Relaxed point defects in ScInS3 (Cmc21)

Each is one defect in a periodic cell, named by the atoms that it adds and removes. Nearby atoms may have rearranged, and its site needn't be the most stable one. Unless it was free, the lattice is the bulk crystal's, which may come from another functional.

In in place of one S atom (In11S29Sc10, charge -1), loosely relaxed in r2SCAN+rVV10:
50
Lattice="7.7381 0 -6.3318 5.8036 9.5025 0 5.8036 -9.5025 6.3318" pbc="T T T"
S 9.688 2.065 -5.124
S 7.759 -1.169 -4.848
S 11.564 5.198 -4.572
Sc 13.546 6.243 -3.233
Sc 9.687 6.454 -3.176
In 13.52 2.218 -2.873
In 9.321 2.464 -2.684
In 6.092 2.185 -2.64
S 5.959 -1.808 -2.084
S 7.734 7.648 -2.061
S 9.663 -2.009 -2.025
S 13.532 -1.97 -2.029
S 11.522 1.351 -1.792
S 15.467 1.214 -1.738
S 3.871 1.295 -1.69
S 11.57 -5.115 -1.404
S 13.566 4.4 -1.417
S 5.726 4.605 -1.291
S 9.872 4.836 -1.157
In 7.818 0.164 -0.99
Sc 7.77 3.332 -0.24
Sc 9.703 -6.375 0.016
Sc 13.54 -6.318 0.043
Sc 3.853 3.204 -0.011
Sc 11.617 3.179 -0.047
In 5.602 -2.724 0.177
In 17.44 -2.192 0.317
In 7.752 7.335 0.33
In 9.726 -2.455 0.36
In 13.55 -2.111 0.381
S 5.903 2.052 1.043
S 9.602 2.015 1.052
S 13.525 1.953 1.109
S 11.62 -7.436 1.187
S 7.619 -1.469 1.276
S 3.977 -1.3 1.414
S 11.537 -1.196 1.457
S 15.521 -1.097 1.453
S 7.74 5.162 1.681
S 9.684 -4.453 1.824
S 13.575 -4.268 1.758
S 5.822 -4.562 1.946
Sc 3.895 -3.226 3.153
Sc 7.718 -3.245 3.215
Sc 11.615 -3.17 3.223
In 7.744 -7.276 3.51
In 9.666 2.257 3.467
S 9.618 -1.913 4.256
S 11.586 1.242 4.626
S 7.723 -5.122 4.941

In in place of one S atom (In11S29Sc10, charge +2, atomic moments summing to 0.7 μB), relaxed in r2SCAN+rVV10:
50
Lattice="7.7381 0 -6.3318 5.8036 9.5025 0 5.8036 -9.5025 6.3318" pbc="T T T"
S 9.688 2.007 -5.29
S 7.703 -1.1 -4.677
S 11.568 5.242 -4.656
Sc 13.466 6.195 -3.188
Sc 9.631 6.374 -3.206
Sc 11.653 -3.16 -3.11
In 6.099 2.262 -2.852
In 9.423 2.353 -2.906
In 13.451 2.029 -2.82
S 13.594 -2.001 -2.011
S 7.76 7.577 -1.983
S 5.865 -1.956 -1.938
S 9.557 -1.985 -1.931
S 11.369 1.221 -1.752
S 15.436 1.112 -1.686
S 4.084 1.235 -1.723
S 11.556 -5.189 -1.516
S 13.506 4.264 -1.506
S 5.891 4.368 -1.441
S 9.629 4.421 -1.443
In 7.8 0.012 -1.149
Sc 13.543 -6.27 -0.095
Sc 3.903 3.233 -0.055
Sc 11.573 3.191 -0.056
Sc 9.656 -6.348 -0.038
Sc 7.745 3.525 0.158
In 13.574 -2.048 0.396
In 17.402 -2.021 0.39
In 7.73 7.622 0.418
In 9.779 -2.356 0.454
In 5.701 -2.301 0.454
S 11.647 -7.478 1.078
S 9.57 2.03 1.054
S 13.499 1.996 1.086
S 5.886 2.082 1.09
S 7.75 -1.174 1.368
S 11.598 -1.138 1.532
S 3.913 -1.089 1.609
S 15.485 -1.053 1.571
S 13.562 -4.268 1.687
S 7.755 5.368 1.747
S 5.77 -4.389 1.779
S 9.694 -4.425 1.787
Sc 7.772 -3.269 3.204
Sc 11.66 -3.164 3.195
In 7.834 -7.444 3.493
In 9.642 2.082 3.489
S 9.682 -2.027 4.319
S 11.625 1.166 4.623
S 7.778 -5.22 4.811

In in place of one S atom (In11S29Sc10, charge +4, atomic moments summing to 0.6 μB), relaxed in r2SCAN+rVV10:
50
Lattice="7.7381 0 -6.3318 5.8036 9.5025 0 5.8036 -9.5025 6.3318" pbc="T T T"
S 9.65 2.321 -4.915
S 7.837 -1.146 -4.814
S 11.543 5.298 -4.637
In 7.784 3.544 -3.312
In 9.795 0.415 -3.19
Sc 13.57 6.235 -3.226
Sc 11.702 -3.225 -3.052
In 5.561 0.527 -3.146
Sc 9.788 6.413 -3.028
In 13.536 2.285 -2.842
S 7.729 7.488 -2.102
S 9.663 -1.944 -1.969
S 7.727 1.367 -1.976
S 5.914 -1.887 -1.935
S 13.552 -2.266 -1.664
S 11.675 1.199 -1.607
S 11.639 -5.352 -1.546
S 3.827 1.095 -1.484
S 15.382 1.216 -1.525
S 13.522 4.402 -1.454
S 5.877 4.41 -1.425
S 9.585 4.454 -1.419
Sc 13.573 -6.573 -0.248
In 13.45 -0.314 -0.092
Sc 3.931 3.283 -0.096
Sc 11.46 3.372 -0.064
Sc 9.734 -6.111 0.024
Sc 7.701 3.229 0.041
In 7.763 7.171 0.276
In 17.38 -2.053 0.39
In 9.712 -1.859 0.492
In 5.864 -1.819 0.522
S 5.779 1.995 1.117
S 9.672 2.005 1.093
S 13.523 2.087 1.11
S 11.693 -7.147 1.403
S 11.784 -1.204 1.571
S 3.727 -1.14 1.601
S 15.557 -0.974 1.64
S 5.781 -4.126 1.65
S 9.636 -4.149 1.677
S 7.773 -0.958 1.719
S 7.767 5.164 1.789
Sc 7.675 -3.16 3.229
Sc 11.449 -3.145 3.272
In 7.776 -7.534 3.537
In 9.654 1.91 3.493
S 9.608 -1.904 4.349
S 11.605 0.928 4.646
S 7.711 -5.313 4.799

In in place of one Sc atom (In11S30Sc9, charge -2), relaxed in r2SCAN+rVV10:
50
Lattice="7.7381 0 -6.3318 5.8036 9.5025 0 5.8036 -9.5025 6.3318" pbc="T T T"
S 9.877 1.96 -5.16
S 7.716 -1.089 -4.745
S 11.611 5.23 -4.658
Sc 9.616 6.313 -3.195
Sc 13.495 6.298 -3.177
In 5.791 2.119 -2.819
In 9.702 2.132 -2.792
In 13.528 2.09 -2.773
S 5.787 -2.051 -1.972
S 13.545 -2.14 -1.98
S 9.657 -2.036 -2.014
S 7.729 7.491 -1.958
S 7.748 1.176 -1.656
S 11.439 -5.228 -1.555
S 3.904 1.115 -1.611
S 11.608 1.135 -1.587
S 15.442 1.092 -1.619
S 5.857 4.308 -1.513
S 9.698 4.318 -1.49
S 13.493 4.304 -1.511
Sc 9.61 -6.294 -0.034
In 13.563 -6.337 0.048
Sc 3.951 3.216 -0.028
Sc 11.594 3.228 -0.003
Sc 7.75 3.264 -0.034
In 5.811 -2.091 0.422
In 9.671 -2.109 0.378
In 13.542 -2.08 0.414
In 17.424 -2.09 0.381
In 7.748 7.517 0.428
S 11.445 -7.544 1.144
S 13.497 2.046 1.172
S 5.886 2.056 1.169
S 9.653 2.066 1.152
S 11.592 -1.109 1.537
S 15.491 -1.108 1.542
S 7.755 -1.151 1.58
S 3.904 -1.129 1.623
S 7.708 5.262 1.646
S 5.801 -4.301 1.694
S 9.679 -4.294 1.658
S 13.543 -4.227 1.76
Sc 11.655 -3.218 3.137
Sc 3.847 -3.277 3.172
Sc 7.784 -3.278 3.182
In 7.745 -7.429 3.576
In 9.654 2.07 3.561
S 9.697 -2.021 4.326
S 11.597 1.023 4.609
S 7.903 -5.221 4.805

In in place of one Sc atom (In11S30Sc9, charge -1, atomic moments summing to 0.7 μB), relaxed in r2SCAN+rVV10:
50
Lattice="7.7381 0 -6.3318 5.8036 9.5025 0 5.8036 -9.5025 6.3318" pbc="T T T"
S 9.782 1.995 -5.166
S 7.731 -1.109 -4.761
S 11.61 5.226 -4.659
Sc 9.645 6.294 -3.19
Sc 13.519 6.292 -3.176
In 5.8 2.104 -2.797
In 9.685 2.118 -2.78
In 13.534 2.087 -2.777
S 13.544 -2.101 -1.992
S 5.798 -2.048 -1.992
S 9.67 -2.046 -2.009
S 7.734 7.465 -1.986
S 3.889 1.126 -1.608
S 11.607 1.136 -1.599
S 15.46 1.112 -1.619
S 7.744 1.158 -1.629
S 11.53 -5.223 -1.517
S 5.834 4.301 -1.503
S 9.689 4.311 -1.485
S 13.516 4.299 -1.503
Sc 9.63 -6.283 -0.027
Sc 3.923 3.228 -0.021
Sc 7.746 3.25 -0.022
Sc 11.6 3.227 -0.006
In 13.548 -6.329 0.051
In 5.813 -2.096 0.403
In 9.67 -2.099 0.385
In 13.545 -2.068 0.404
In 17.418 -2.08 0.382
In 7.746 7.467 0.406
S 11.518 -7.524 1.148
S 9.663 2.051 1.147
S 13.521 2.036 1.158
S 5.848 2.052 1.161
S 11.598 -1.118 1.55
S 3.893 -1.139 1.589
S 7.747 -1.144 1.571
S 15.488 -1.11 1.553
S 5.803 -4.302 1.689
S 9.671 -4.297 1.668
S 13.545 -4.255 1.709
S 7.722 5.235 1.665
Sc 11.635 -3.229 3.137
Sc 3.859 -3.258 3.17
Sc 7.762 -3.254 3.176
In 9.657 2.086 3.549
In 7.751 -7.414 3.559
S 9.691 -2.037 4.321
S 11.603 1.104 4.677
S 7.811 -5.218 4.828
